Relaxed structures from a DFT study of these cases:
- an O vacancy with added Cl near the interface of amorphous SiO2 on amorphous InGaZnO4 (model 2)
- an O vacancy near the interface of amorphous SiO2 on amorphous InGaZnO4 (model 2)

They can include metastable forms and reference structures, such as a clean host or a free molecule. Learned potentials proposed many of the starting structures, and made any amorphous part.

A periodic cell (ClGa20In20O149Si35Zn20, charge +1), relaxed in r2SCAN:
245
Lattice="11 0 0 0 11 0 0 0 26.7144" pbc="T T T"
O 4.756 3.171 0.023
In 0.002 9.014 0.042
In 8.456 5.849 0.145
O 3.517 9.029 0.134
Zn 9.036 1.15 0.243
O 7.013 1.49 0.206
Zn 10.747 3.502 0.605
O 7.233 4.004 0.603
O 6.7 6.934 0.75
O 6.789 9.504 0.907
Zn 5.904 0.2 0.978
O 9.752 10.52 0.984
Ga 2.549 10.49 1.091
Zn 2.676 7.541 1.234
O 9.72 7.763 1.252
Zn 2.364 2.513 1.73
O 3.962 6.212 1.704
O 4.234 0.026 1.778
O 9.575 2.405 1.815
O 1.448 9.148 1.812
O 1.047 4.054 2.008
O 9.116 5.319 2.12
O 1.633 0.81 2.158
In 8.487 9.207 2.236
Zn 10.583 0.69 2.431
Zn 10.722 6.564 2.355
In 7.908 3.429 2.586
In 5.725 6.643 2.592
O 3.492 3.27 3.037
O 1.493 6.815 2.955
In 2.826 5.21 3.17
O 6.62 1.976 3.343
O 7.479 7.625 3.445
Ga 4.577 10.221 3.432
O 8.948 10.784 3.521
Ga 1.663 8.571 3.63
O 6.764 5.06 3.65
O 3.567 8.707 3.7
In 0.047 3.561 3.754
Ga 8.508 5.983 3.838
O 6.373 10.157 3.76
Zn 4.841 2.346 4.006
Zn 1.94 0.808 4.243
O 0.169 1.602 4.244
Ga 7.38 0.636 4.395
O 9.156 4.075 4.4
O 10.068 6.768 4.429
O 3.885 0.577 4.476
O 4.429 6.21 4.453
O 0.948 9.983 4.617
O 1.539 4.622 5.048
Zn 10.092 0.064 5.12
Zn 6.899 8.658 5.102
Ga 5.752 5.119 5.321
Ga 3.734 7.664 5.483
O 8.638 1.337 5.612
O 4.62 3.591 5.599
O 1.824 7.751 5.558
Ga 2.785 3.573 6.039
O 5.036 8.968 5.97
In 0.282 6.311 6.068
O 6.661 6.752 6.122
O 8.32 9.566 6.077
O 6.185 0.942 6.216
O 2.359 1.765 6.208
In 9.01 3.245 6.372
O 7.056 4.248 6.428
In 4.333 0.006 6.477
Ga 1.114 9.464 6.453
O 10.972 10.938 6.908
O 9.552 5.341 7.095
O 3.993 6.661 7.131
Zn 7.873 0.409 7.247
Zn 6.132 2.678 7.202
Ga 0.864 1.486 7.315
O 10.885 3.034 7.305
Ga 7.748 5.834 7.309
O 2.705 9.851 7.271
Zn 5.588 7.746 7.509
O 10.908 8.31 7.459
Ga 9.115 8.876 7.533
O 2.836 4.04 7.808
O 8.059 2.277 8.108
O 1.086 6.088 8.173
Ga 2.949 5.824 8.356
O 8.267 7.467 8.381
O 4.431 0.591 8.544
Zn 10.908 4.527 8.534
Zn 3.348 2.401 8.729
O 8.453 10.184 8.742
O 1.629 1.427 8.98
O 5.5 3.04 8.982
O 7.031 5.453 9.046
O 5.453 8.793 9.039
Ga 0.66 7.8 9.227
In 3.532 9.702 9.175
O 2.573 7.745 9.646
Ga 8.596 2.703 9.793
Ga 8.638 6.217 9.827
Ga 5.605 4.635 9.859
Zn 9.946 10.655 9.945
O 9.421 4.437 10.02
O 3.897 5.471 9.998
In 7.159 9.045 10.147
O 0.517 9.531 10.06
O 9.999 1.581 10.153
O 10.386 6.928 10.272
In 5.27 1.291 10.375
Ga 0.749 2.123 10.41
O 3.66 2.584 10.67
O 1.137 3.957 10.663
O 7.366 2.089 11.1
O 3.484 10.62 11.053
Ga 3.45 7.144 11.238
O 7.857 7.22 11.201
O 6.148 10.586 11.328
Ga 2.938 4.123 11.361
Zn 10.924 5.263 11.414
O 8.819 9.804 11.456
O 5.945 4.766 11.708
O 5.134 7.808 11.771
In 1.524 10.192 11.8
O 1.027 1.201 11.926
O 2.709 5.811 12.309
In 9.58 8.035 12.376
In 7.749 0.386 12.451
O 2.658 8.464 12.476
Zn 6.595 3.248 12.576
In 4.513 9.656 12.618
In 6.49 6.534 12.709
O 10.767 6.407 12.9
O 3.134 3.387 13.06
O 0.185 9.211 13.345
Zn 1.414 7.208 13.387
O 6.251 1.684 13.519
Cl 8.414 4.408 13.628
In 1.624 2.043 13.729
O 8.083 7.406 13.865
O 1.995 10.957 14.005
O 10.674 2.679 14.09
In 3.279 4.979 14.337
O 5.349 10.399 14.284
O 8.379 10.811 14.253
O 5.183 6.195 14.414
Si 0.855 10.007 14.638
Si 5.51 0.919 14.765
O 4.049 1.577 15.085
Si 9.728 3.386 15.107
O 2.147 6.519 15.168
O 2.098 3.321 15.4
O 10.754 10.874 15.421
Si 8.15 7.624 15.486
Si 9.203 10.412 15.548
O 4.026 8.263 15.642
Si 5.244 7.207 15.726
O 1.462 8.946 15.68
O 9.194 8.803 15.787
O 8.6 2.535 15.859
O 6.622 8.002 15.869
O 6.333 1.188 16.14
Si 3.351 2.613 16.105
O 10.316 4.524 16.086
Si 2.522 7.823 16.088
O 4.405 3.882 16.252
O 8.564 6.354 16.397
Si 7.779 1.476 16.793
O 8.614 0.108 16.883
O 4.995 6.289 17.025
Si 9.599 5.437 17.246
O 2.894 1.883 17.432
Si 4.927 4.771 17.525
O 2.49 7.618 17.671
O 6.363 4.286 17.971
O 10.585 6.328 18.165
O 7.657 2.081 18.279
O 8.885 4.441 18.287
O 0.631 0.773 18.379
Si 1.92 1.748 18.699
O 3.851 4.609 18.697
Si 7.593 3.617 18.767
O 1.36 3.172 19.215
Si 2.61 7.897 19.258
O 9.873 9.727 19.308
Si 10.824 0.029 19.588
O 3.074 9.402 19.605
O 2.9 1.062 19.786
Si 10.885 6.572 19.762
O 3.696 6.923 19.921
O 1.177 7.524 19.888
Si 3.856 5.344 20.155
O 9.895 1.118 20.37
O 7.421 3.712 20.353
O 0.132 5.129 20.481
O 9.707 7.408 20.512
Si 2.59 10.654 20.518
Si 1.248 3.957 20.634
O 0.99 10.548 20.618
Si 9.291 8.968 20.664
O 5.285 5.178 20.822
O 2.659 4.675 20.994
O 7.697 9.034 21.008
Si 6.485 4.365 21.502
Si 9.378 0.585 21.822
O 0.978 2.831 21.765
O 7.756 0.534 21.912
O 9.832 9.98 21.872
O 3.224 10.741 21.974
Si 7.215 10.014 22.241
O 5.816 3.155 22.327
O 5.62 9.889 22.316
O 7.295 5.416 22.381
O 10.031 1.518 22.961
Si 4.394 10.626 23.059
Si 0.464 2.252 23.181
O 9.623 4.997 23.429
O 8.781 7.406 23.385
O 4.945 1.034 23.626
Si 8.259 5.875 23.586
Si 5.31 2.595 23.729
O 7.82 9.742 23.729
O 1.384 1.206 24.035
O 3.939 3.331 24.248
O 0.483 3.473 24.224
O 0.957 5.991 24.293
O 3.787 9.811 24.302
Si 8.856 8.676 24.389
Si 10.788 4.885 24.514
O 6.475 2.892 24.826
O 3.256 7.265 24.847
O 10.306 9.167 24.826
O 7.594 5.653 25.01
Si 2.058 6.337 25.424
O 5.587 8.363 25.437
Si 3.99 8.622 25.361
Si 1.202 1.243 25.66
Si 3.455 3.497 25.776
O 8.158 8.217 25.809
O 2.72 4.918 25.98
O 10.257 4.903 26.067
O 10.787 1.818 26.201
O 2.383 2.318 26.29
O 1.522 10.779 26.262
Si 6.378 2.952 26.443
Si 6.727 8.274 26.548
O 1.302 7.137 26.609

A periodic cell (ClGa20In20O149Si35Zn20, charge +1), relaxed in r2SCAN:
245
Lattice="11 0 0 0 11 0 0 0 26.7144" pbc="T T T"
O 4.749 3.185 0.002
In 10.994 9.026 0.043
In 8.428 5.81 0.1
Zn 9.022 1.156 0.226
O 6.991 1.472 0.181
O 3.533 9.031 0.165
Zn 10.739 3.505 0.595
O 7.235 3.979 0.559
O 6.717 6.915 0.743
O 6.792 9.489 0.894
Zn 5.889 0.174 0.954
O 9.741 10.535 0.974
Ga 2.543 10.504 1.093
Zn 2.664 7.551 1.24
O 9.725 7.788 1.264
Zn 2.356 2.529 1.718
O 3.955 6.218 1.686
O 4.225 0.052 1.775
O 9.559 2.41 1.796
O 1.432 9.168 1.807
O 1.032 4.071 2
O 9.096 5.325 2.094
O 1.62 0.829 2.152
In 8.489 9.218 2.235
Zn 10.719 6.558 2.326
Zn 10.571 0.707 2.423
In 7.899 3.439 2.566
In 5.718 6.652 2.574
O 1.485 6.827 2.947
O 3.486 3.287 3.021
In 2.823 5.224 3.164
O 6.612 2 3.346
O 7.465 7.638 3.438
Ga 4.564 10.248 3.432
O 8.945 10.8 3.517
O 6.753 5.069 3.632
Ga 1.632 8.591 3.621
O 3.54 8.738 3.685
O 6.363 10.179 3.739
In 0.045 3.583 3.753
Ga 8.496 5.994 3.813
Zn 4.83 2.37 4
Zn 1.924 0.826 4.233
O 0.16 1.625 4.245
Ga 7.376 0.65 4.376
O 9.146 4.08 4.385
O 4.426 6.237 4.42
O 10.058 6.77 4.406
O 3.864 0.607 4.466
O 0.922 10.008 4.613
Zn 10.09 0.091 5.126
O 1.532 4.632 5.055
Zn 6.878 8.678 5.085
Ga 5.736 5.139 5.303
Ga 3.72 7.701 5.44
O 1.802 7.778 5.538
O 8.617 1.333 5.615
O 4.596 3.619 5.596
O 5.017 9.008 5.944
In 0.27 6.33 6.048
Ga 2.772 3.587 6.065
O 6.645 6.755 6.112
O 8.298 9.575 6.07
O 6.156 0.965 6.221
O 2.365 1.774 6.241
In 8.998 3.241 6.357
O 7.044 4.25 6.4
Ga 1.096 9.479 6.447
In 4.292 0.062 6.479
O 10.971 10.957 6.925
O 9.546 5.335 7.073
O 3.97 6.69 7.06
Zn 7.833 0.405 7.243
Zn 6.107 2.703 7.196
O 10.866 3.014 7.314
Ga 7.734 5.824 7.292
O 2.685 9.882 7.264
Ga 0.88 1.488 7.358
O 10.883 8.317 7.441
Zn 5.563 7.766 7.469
Ga 9.083 8.871 7.524
O 2.809 4.074 7.831
O 8.025 2.285 8.102
O 1.077 6.101 8.154
Ga 2.958 5.877 8.323
O 8.252 7.443 8.355
Zn 10.91 4.536 8.485
O 4.4 0.621 8.563
O 8.409 10.169 8.737
Zn 3.333 2.486 8.834
O 1.633 1.478 9.04
O 5.428 3.066 8.965
O 7.093 5.361 9.04
O 5.445 8.798 9.009
Ga 0.651 7.798 9.203
In 3.536 9.711 9.157
O 2.553 7.777 9.609
Ga 8.582 2.715 9.775
Ga 8.656 6.202 9.789
Ga 5.593 4.658 9.861
O 4.017 5.653 9.872
Zn 9.895 10.636 9.941
O 9.463 4.419 10.014
O 0.468 9.519 10.047
O 9.953 1.558 10.159
In 7.117 9.031 10.168
O 10.39 6.918 10.264
In 5.295 1.307 10.355
Ga 0.686 2.083 10.474
O 3.748 2.658 10.81
O 1.125 3.888 10.782
O 3.476 10.616 11.041
O 7.345 2.12 11.086
Ga 3.55 7.105 11.142
O 7.882 7.202 11.158
O 6.135 10.61 11.315
Zn 10.847 5.182 11.427
O 8.793 9.791 11.458
Ga 2.828 3.982 11.604
O 5.925 4.788 11.714
O 5.197 7.864 11.738
In 1.538 10.127 11.749
O 0.957 1.118 11.972
O 2.903 5.744 12.293
In 9.627 8.013 12.303
In 7.73 0.396 12.434
O 2.693 8.371 12.399
Zn 6.599 3.267 12.572
In 4.477 9.669 12.633
In 6.535 6.568 12.67
O 10.787 6.363 12.882
Zn 1.46 7.127 13.315
O 0.251 9.114 13.319
O 2.857 3.375 13.352
O 6.261 1.715 13.544
Cl 8.3 4.545 13.655
O 8.093 7.549 13.8
In 1.408 1.872 13.851
O 10.565 2.852 13.934
O 2.156 10.789 13.902
O 8.511 0.002 14.214
O 5.433 10.392 14.248
In 3.465 5.056 14.323
O 5.287 6.241 14.404
Si 0.978 9.909 14.572
Si 5.578 0.897 14.794
Si 9.683 3.481 15.056
O 2.198 6.49 15.133
O 4.144 1.541 15.201
O 10.927 10.926 15.254
Si 8.197 7.76 15.414
Si 9.358 10.526 15.459
O 1.76 2.598 15.718
Si 5.332 7.228 15.739
O 4.07 8.232 15.664
O 1.492 8.9 15.706
O 9.266 8.922 15.694
O 8.565 2.612 15.792
O 6.671 8.087 15.867
O 6.46 1.066 16.146
O 10.281 4.564 16.087
Si 2.563 7.774 16.086
Si 3.251 2.436 16.194
O 4.028 3.965 16.194
O 8.631 6.485 16.288
O 8.87 0.221 16.831
Si 7.887 1.488 16.76
O 5.134 6.218 16.98
Si 9.53 5.504 17.201
Si 4.778 4.73 17.473
O 3.223 1.918 17.705
O 2.544 7.538 17.662
O 6.098 3.944 17.87
O 8.599 4.608 18.15
O 10.53 6.311 18.172
O 7.784 2.08 18.25
O 0.772 0.785 18.425
Si 7.464 3.6 18.675
O 3.742 4.772 18.681
Si 2.05 1.766 18.809
Si 2.599 7.928 19.234
O 1.431 3.193 19.252
O 9.897 9.765 19.291
O 3.023 9.459 19.503
Si 10.875 0.051 19.584
Si 10.868 6.585 19.752
O 1.157 7.546 19.83
O 2.909 1.089 20.004
O 3.684 7.028 19.997
Si 3.837 5.44 20.165
O 7.338 3.723 20.263
O 9.941 1.143 20.36
O 0.137 5.149 20.473
O 9.707 7.439 20.504
Si 9.304 9.005 20.644
Si 2.575 10.613 20.564
Si 1.275 3.999 20.653
O 0.978 10.514 20.653
O 5.29 5.246 20.766
O 2.667 4.75 21.028
O 7.708 9.073 20.984
Si 6.472 4.407 21.445
Si 9.4 0.614 21.807
O 0.997 2.881 21.787
O 7.777 0.565 21.905
O 9.831 10.004 21.866
O 3.194 10.504 22.019
Si 7.243 10.04 22.235
O 5.786 3.233 22.302
O 7.341 5.432 22.299
O 5.652 9.902 22.332
O 10.046 1.546 22.951
Si 4.401 10.608 23.061
Si 0.476 2.278 23.186
O 9.635 5 23.41
O 8.79 7.411 23.365
O 4.87 1.087 23.489
Si 8.267 5.878 23.541
Si 5.272 2.627 23.679
O 7.844 9.754 23.724
O 1.393 1.222 24.031
O 3.917 3.363 24.233
O 0.493 3.488 24.242
O 0.95 6.014 24.288
Si 8.869 8.675 24.377
O 3.871 9.886 24.393
Si 10.79 4.901 24.506
O 6.441 2.855 24.79
O 3.229 7.318 24.835
O 10.316 9.164 24.822
O 7.576 5.638 24.951
Si 2.051 6.367 25.417
O 5.588 8.313 25.446
Si 4.004 8.636 25.389
Si 1.205 1.256 25.655
Si 3.444 3.524 25.764
O 8.168 8.196 25.792
O 2.722 4.951 25.969
O 10.249 4.914 26.057
O 10.784 1.821 26.193
O 2.373 2.346 26.286
O 1.533 10.793 26.257
Si 6.361 2.932 26.408
Si 6.742 8.254 26.54
O 1.292 7.152 26.611

A periodic cell (ClGa20In20O149Si35Zn20, charge +1), relaxed in HSE06:
245
Lattice="11 0 0 0 11 0 0 0 26.7144" pbc="T T T"
O 4.763 3.167 0.004
In 0.016 9.04 0.037
In 8.43 5.787 0.108
O 3.524 9.061 0.083
Zn 9.043 1.159 0.211
O 7.002 1.469 0.192
Zn 10.752 3.514 0.601
O 7.233 3.977 0.6
O 6.715 6.91 0.724
Zn 5.902 0.141 0.909
O 6.821 9.471 0.9
O 9.77 10.546 0.973
Ga 2.562 10.517 1.075
Zn 2.704 7.576 1.207
O 9.771 7.823 1.275
Zn 2.374 2.553 1.718
O 3.996 6.267 1.718
O 4.254 0.013 1.762
O 9.559 2.41 1.771
O 1.486 9.168 1.802
O 1.043 4.074 2.008
O 1.666 0.841 2.143
O 9.118 5.342 2.08
In 8.524 9.228 2.225
Zn 10.755 6.575 2.323
Zn 10.597 0.729 2.406
In 7.938 3.437 2.585
In 5.767 6.659 2.578
O 3.507 3.321 3.018
O 1.523 6.839 2.95
In 2.866 5.256 3.167
O 6.647 2.017 3.366
O 7.5 7.643 3.433
Ga 4.592 10.246 3.426
O 8.96 10.786 3.52
O 6.795 5.088 3.634
Ga 1.685 8.596 3.624
O 3.577 8.744 3.722
In 0.101 3.599 3.775
Ga 8.537 6.002 3.801
O 6.38 10.176 3.761
Zn 4.849 2.377 3.98
Zn 1.953 0.824 4.235
O 0.186 1.634 4.202
Ga 7.4 0.649 4.378
O 9.195 4.084 4.365
O 4.453 6.243 4.449
O 10.099 6.759 4.405
O 3.904 0.601 4.472
O 0.964 10.003 4.615
O 1.573 4.652 5.043
Zn 10.128 0.114 5.11
Zn 6.921 8.68 5.097
Ga 5.784 5.158 5.3
Ga 3.745 7.688 5.482
O 8.655 1.358 5.589
O 4.648 3.633 5.579
O 1.832 7.785 5.557
Ga 2.82 3.608 6.041
In 0.305 6.342 6.045
O 5.053 8.981 5.975
O 6.667 6.762 6.132
O 8.328 9.58 6.107
O 6.205 0.935 6.202
O 2.372 1.813 6.184
In 9.035 3.26 6.344
O 7.1 4.272 6.384
Ga 1.129 9.505 6.457
In 4.364 10.998 6.455
O 0.03 0.004 6.901
Zn 6.152 2.706 7.087
O 9.556 5.373 7.051
O 3.986 6.701 7.135
Zn 7.913 0.419 7.229
Ga 0.914 1.548 7.326
O 10.887 3.061 7.303
Ga 7.753 5.836 7.312
O 2.726 9.879 7.274
Zn 5.594 7.759 7.516
O 10.916 8.373 7.482
Ga 9.108 8.873 7.559
O 2.849 4.067 7.806
O 8.084 2.288 8.073
O 1.089 6.12 8.117
Ga 2.936 5.852 8.338
O 8.252 7.462 8.386
O 4.442 0.586 8.517
Zn 10.867 4.596 8.494
Zn 3.425 2.457 8.776
O 5.451 3.084 8.831
O 8.451 10.175 8.77
O 1.696 1.548 8.996
O 7.02 5.445 9.051
O 5.462 8.803 9.054
Ga 0.644 7.834 9.236
In 3.545 9.701 9.171
O 2.551 7.755 9.648
Ga 8.627 2.695 9.764
Ga 8.622 6.215 9.836
Ga 5.593 4.604 9.854
O 9.421 4.428 9.986
O 3.852 5.45 9.992
Zn 9.908 10.641 10.014
O 0.489 9.538 10.14
In 5.498 1.275 10.152
O 10.028 1.574 10.181
O 10.385 6.875 10.186
In 7.161 9.041 10.171
Ga 0.745 2.15 10.422
O 1.138 3.973 10.691
O 3.98 2.688 10.8
O 7.352 1.991 10.923
O 3.441 10.583 11.03
O 7.834 7.21 11.219
Ga 2.907 4.211 11.279
Ga 3.372 7.198 11.272
O 6.132 10.57 11.301
Zn 10.891 5.313 11.409
O 8.758 9.828 11.517
O 5.885 4.691 11.703
O 5.086 7.752 11.798
In 1.516 10.245 11.847
O 1.187 1.299 11.934
O 2.58 5.851 12.279
In 7.671 0.531 12.42
Zn 5.144 3.088 12.512
In 9.441 8.093 12.489
O 2.622 8.51 12.503
In 4.539 9.654 12.545
In 6.449 6.421 12.688
O 10.683 6.505 12.859
O 3.24 3.502 13.033
O 6.038 1.696 13.394
Zn 1.267 7.382 13.414
O 0.135 9.239 13.414
Cl 8.475 4.268 13.517
In 1.7 2.108 13.782
O 7.939 7.366 13.912
O 1.869 0.035 14.054
O 10.798 2.714 14.191
O 8.268 10.932 14.223
In 3.134 5.174 14.29
O 5.248 10.38 14.27
O 5.056 6.195 14.377
Si 5.411 0.91 14.689
Si 0.747 10.088 14.704
O 3.945 1.593 15.009
Si 9.712 3.453 15.045
O 1.983 6.665 15.156
O 2.307 3.562 15.395
Si 8.032 7.603 15.533
Si 9.035 10.489 15.541
O 10.597 10.903 15.45
Si 5.093 7.147 15.732
O 3.945 8.274 15.665
O 8.601 2.591 15.831
O 8.971 8.88 15.754
O 1.406 9.091 15.774
O 6.267 1.25 16.009
O 10.315 4.575 16.049
O 6.501 7.839 15.992
Si 3.415 2.644 16.129
Si 2.425 7.914 16.122
O 8.594 6.4 16.435
O 4.669 3.576 16.511
Si 7.675 1.592 16.715
O 8.458 0.196 16.876
O 4.636 6.147 16.908
Si 9.633 5.454 17.238
O 2.674 1.845 17.276
Si 4.943 4.733 17.601
O 2.393 7.676 17.695
O 6.463 4.723 18.049
O 7.415 2.268 18.153
O 10.614 6.336 18.172
O 8.958 4.424 18.278
O 0.551 0.765 18.374
Si 1.851 1.725 18.64
Si 7.571 3.766 18.733
O 3.935 4.484 18.814
O 1.355 3.152 19.207
Si 2.586 7.876 19.281
O 9.863 9.708 19.316
Si 10.795 0.017 19.599
O 2.894 1.019 19.653
O 3.077 9.361 19.661
Si 10.881 6.552 19.775
O 3.69 6.87 19.854
O 1.181 7.484 19.953
Si 3.846 5.315 20.21
O 7.381 3.771 20.319
O 9.861 1.098 20.378
O 0.099 5.097 20.471
O 9.7 7.392 20.51
Si 2.592 10.666 20.485
Si 1.223 3.936 20.623
O 0.993 10.57 20.608
Si 9.285 8.949 20.667
O 2.61 4.679 21.01
O 5.226 5.211 20.979
O 7.695 9.017 21.006
Si 6.487 4.388 21.515
O 0.955 2.804 21.747
Si 9.368 0.565 21.832
O 7.753 0.513 21.926
O 9.829 9.963 21.87
O 3.251 10.83 21.925
Si 7.212 9.993 22.237
O 5.887 3.137 22.333
O 5.618 9.886 22.286
O 7.336 5.434 22.355
O 10.027 1.498 22.965
Si 4.401 10.641 23.019
Si 0.456 2.243 23.17
O 9.645 5.001 23.418
O 8.822 7.404 23.382
O 4.971 1.027 23.62
Si 8.287 5.88 23.566
Si 5.344 2.585 23.719
O 7.811 9.713 23.723
O 1.385 1.209 24.023
O 3.974 3.328 24.225
O 0.486 3.471 24.2
O 3.793 9.799 24.24
O 0.979 5.984 24.286
Si 8.87 8.671 24.384
Si 10.806 4.886 24.501
O 6.495 2.877 24.827
O 3.278 7.271 24.82
O 10.303 9.187 24.835
O 7.598 5.646 24.974
Si 4.004 8.633 25.323
Si 2.085 6.345 25.403
O 5.6 8.378 25.433
Si 1.214 1.265 25.645
Si 3.477 3.504 25.745
O 8.176 8.19 25.796
O 2.761 4.931 25.951
O 10.263 4.908 26.048
O 10.804 1.838 26.184
O 2.394 2.341 26.261
O 1.532 10.807 26.255
Si 6.378 2.929 26.439
Si 6.748 8.252 26.531
O 1.335 7.148 26.587

A periodic cell (ClGa20In20O149Si35Zn20, charge +1), relaxed in HSE06:
245
Lattice="11 0 0 0 11 0 0 0 26.7144" pbc="T T T"
In 8.354 5.7 0.023
O 6.972 1.406 0.133
In 0.025 9.033 0.063
Zn 9.027 1.141 0.191
O 3.571 9.039 0.16
O 7.238 3.902 0.521
Zn 10.721 3.511 0.599
O 6.709 6.853 0.722
Zn 5.893 0.088 0.908
O 6.842 9.431 0.891
O 9.767 10.545 0.958
Ga 2.57 10.524 1.098
Zn 2.7 7.565 1.238
O 9.809 7.85 1.33
O 9.523 2.394 1.741
Zn 2.354 2.571 1.706
O 3.988 6.236 1.707
O 4.255 0.029 1.786
O 1.482 9.181 1.807
O 1 4.081 2.012
O 9.066 5.33 2.03
O 1.655 0.856 2.142
In 8.537 9.217 2.235
Zn 10.752 6.522 2.295
Zn 10.584 0.737 2.392
In 7.912 3.43 2.555
In 5.748 6.648 2.579
O 1.519 6.835 2.941
O 3.487 3.317 3.013
In 2.859 5.253 3.178
O 6.624 2.016 3.354
O 7.479 7.636 3.423
Ga 4.578 10.255 3.454
O 8.952 10.799 3.498
O 6.772 5.071 3.624
Ga 1.66 8.594 3.62
O 3.56 8.746 3.711
In 0.087 3.599 3.796
Ga 8.514 5.991 3.761
O 6.372 10.181 3.76
Zn 4.828 2.374 3.996
Zn 1.932 0.826 4.229
O 0.155 1.628 4.202
Ga 7.397 0.65 4.344
O 9.16 4.062 4.338
O 4.445 6.248 4.428
O 10.088 6.718 4.368
O 3.884 0.605 4.491
O 0.947 10.005 4.611
O 1.549 4.656 5.05
Zn 10.098 0.089 5.108
Zn 6.899 8.674 5.089
Ga 5.756 5.139 5.294
Ga 3.735 7.706 5.452
O 1.815 7.787 5.54
O 8.612 1.326 5.597
O 4.603 3.641 5.572
Ga 2.791 3.602 6.045
In 0.281 6.357 6.03
O 5.037 9.003 5.967
O 6.641 6.747 6.112
O 8.328 9.564 6.066
O 2.339 1.808 6.177
O 6.152 0.969 6.261
In 8.978 3.239 6.314
O 7.049 4.246 6.399
In 4.325 0.041 6.501
Ga 1.124 9.497 6.453
O 10.995 10.975 6.897
O 9.547 5.353 7.014
O 3.959 6.71 7.079
Zn 7.841 0.396 7.231
Zn 6.129 2.699 7.245
Ga 0.87 1.529 7.299
O 10.846 3.043 7.253
Ga 7.742 5.825 7.279
O 2.711 9.89 7.284
O 10.91 8.336 7.445
Zn 5.567 7.755 7.487
Ga 9.106 8.865 7.523
O 2.828 4.069 7.808
O 8.029 2.294 8.074
O 1.085 6.109 8.139
Ga 2.948 5.858 8.31
O 8.274 7.429 8.324
Zn 10.848 4.574 8.433
O 4.426 0.597 8.606
O 8.425 10.153 8.733
Zn 3.357 2.485 8.826
O 1.638 1.528 8.964
O 5.399 3.058 9.003
O 7.071 5.382 9.025
O 5.456 8.755 9.055
Ga 0.659 7.791 9.217
In 3.573 9.703 9.18
Ga 8.586 2.706 9.746
O 2.555 7.818 9.674
Ga 5.567 4.68 9.835
Ga 8.655 6.209 9.775
O 3.957 5.637 9.879
Zn 9.911 10.648 9.948
O 9.452 4.415 9.971
O 9.977 1.576 10.081
O 0.454 9.491 10.084
O 10.393 6.883 10.231
In 7.142 9.04 10.165
In 5.24 1.294 10.443
Ga 0.703 2.103 10.4
O 3.654 2.602 10.835
O 1.12 3.861 10.9
O 7.361 2.072 11.042
O 7.882 7.226 11.124
O 3.522 10.586 11.088
Ga 3.57 7.122 11.179
O 6.145 10.575 11.338
O 8.799 9.811 11.449
Zn 10.809 5.167 11.479
Ga 2.875 4.029 11.6
O 5.782 4.762 11.675
In 1.577 10.074 11.745
O 0.924 1.038 11.841
O 5.215 7.804 11.841
O 2.896 5.766 12.309
In 9.615 8.051 12.288
In 7.715 0.408 12.42
Zn 6.693 3.306 12.508
O 2.743 8.407 12.469
In 6.611 6.442 12.652
In 4.569 9.649 12.682
O 10.803 6.461 12.847
O 6.017 1.738 13.317
O 2.928 3.42 13.404
Cl 8.287 4.558 13.424
Zn 1.435 7.223 13.374
O 0.294 9.165 13.362
In 1.504 1.928 13.569
O 8.075 7.571 13.757
O 2.094 10.95 13.937
O 10.866 3.103 13.989
O 8.551 10.953 14.148
In 3.503 5.156 14.294
O 5.364 10.519 14.347
O 5.349 6.165 14.449
Si 0.978 9.998 14.612
Si 5.538 1.074 14.733
O 2.257 6.584 15.129
O 4.081 1.657 15.289
Si 8.32 7.603 15.36
Si 9.297 10.427 15.442
O 10.865 10.88 15.368
Si 10.766 3.1 15.575
O 9.31 8.826 15.644
O 4.224 8.21 15.703
O 1.675 9.03 15.684
O 6.689 1.526 15.812
O 1.456 2.514 15.798
Si 5.415 7.12 15.796
O 9.397 2.324 16.01
O 9.003 6.305 16.006
O 6.84 7.796 16.007
Si 2.676 7.852 16.078
Si 3.053 2.469 16.223
O 3.719 4.015 16.265
O 10.749 4.444 16.471
Si 8.099 1.531 16.641
O 8.612 0.015 16.78
O 5.042 6.142 17.018
Si 9.66 5.425 17.183
Si 4.656 4.668 17.498
O 2.571 7.591 17.648
O 3.042 1.895 17.698
O 5.979 3.827 17.746
O 8.476 4.638 17.934
O 7.831 2.116 18.117
O 10.403 6.342 18.275
O 0.677 0.82 18.505
Si 7.394 3.607 18.521
O 3.741 4.708 18.792
Si 1.965 1.77 18.892
Si 2.589 7.934 19.225
O 1.402 3.216 19.319
O 9.851 9.779 19.36
O 2.998 9.465 19.514
Si 10.82 0.056 19.669
Si 10.842 6.609 19.811
O 1.148 7.544 19.806
O 2.873 1.082 20.033
O 3.663 7.027 19.992
O 7.243 3.775 20.104
Si 3.818 5.453 20.237
O 9.897 1.149 20.446
O 0.119 5.175 20.528
O 9.734 7.472 20.613
Si 2.551 10.597 20.587
Si 1.251 4.03 20.717
Si 9.291 9.018 20.719
O 0.956 10.512 20.693
O 5.256 5.297 20.877
O 7.7 9.074 21.047
O 2.637 4.782 21.098
Si 6.488 4.412 21.386
O 0.963 2.894 21.823
Si 9.372 0.621 21.895
O 9.818 10.02 21.935
O 7.756 0.554 22.01
O 3.191 10.461 22.026
O 7.452 5.39 22.189
O 5.863 3.219 22.263
Si 7.239 10.019 22.308
O 5.651 9.875 22.376
O 10.025 1.567 23.02
Si 4.397 10.605 23.062
Si 0.464 2.292 23.227
O 4.846 1.105 23.413
O 9.684 4.996 23.399
O 8.801 7.384 23.361
Si 8.297 5.842 23.484
Si 5.298 2.624 23.627
O 7.842 9.706 23.787
O 1.394 1.226 24.033
O 3.958 3.379 24.188
O 0.521 3.501 24.277
O 0.977 6.022 24.293
Si 8.883 8.618 24.403
O 3.9 9.916 24.418
Si 10.817 4.916 24.515
O 6.456 2.796 24.753
O 3.256 7.343 24.812
O 7.553 5.565 24.857
O 10.32 9.117 24.854
Si 2.092 6.381 25.403
O 5.616 8.312 25.448
Si 4.034 8.646 25.388
Si 1.229 1.27 25.659
Si 3.474 3.529 25.717
O 8.193 8.083 25.803
O 2.782 4.968 25.931
O 10.24 4.932 26.048
O 10.811 1.827 26.192
O 2.393 2.373 26.256
O 1.569 10.813 26.259
Si 6.36 2.863 26.368
Si 6.766 8.2 26.542
O 1.341 7.155 26.602
O 4.764 3.16 26.67
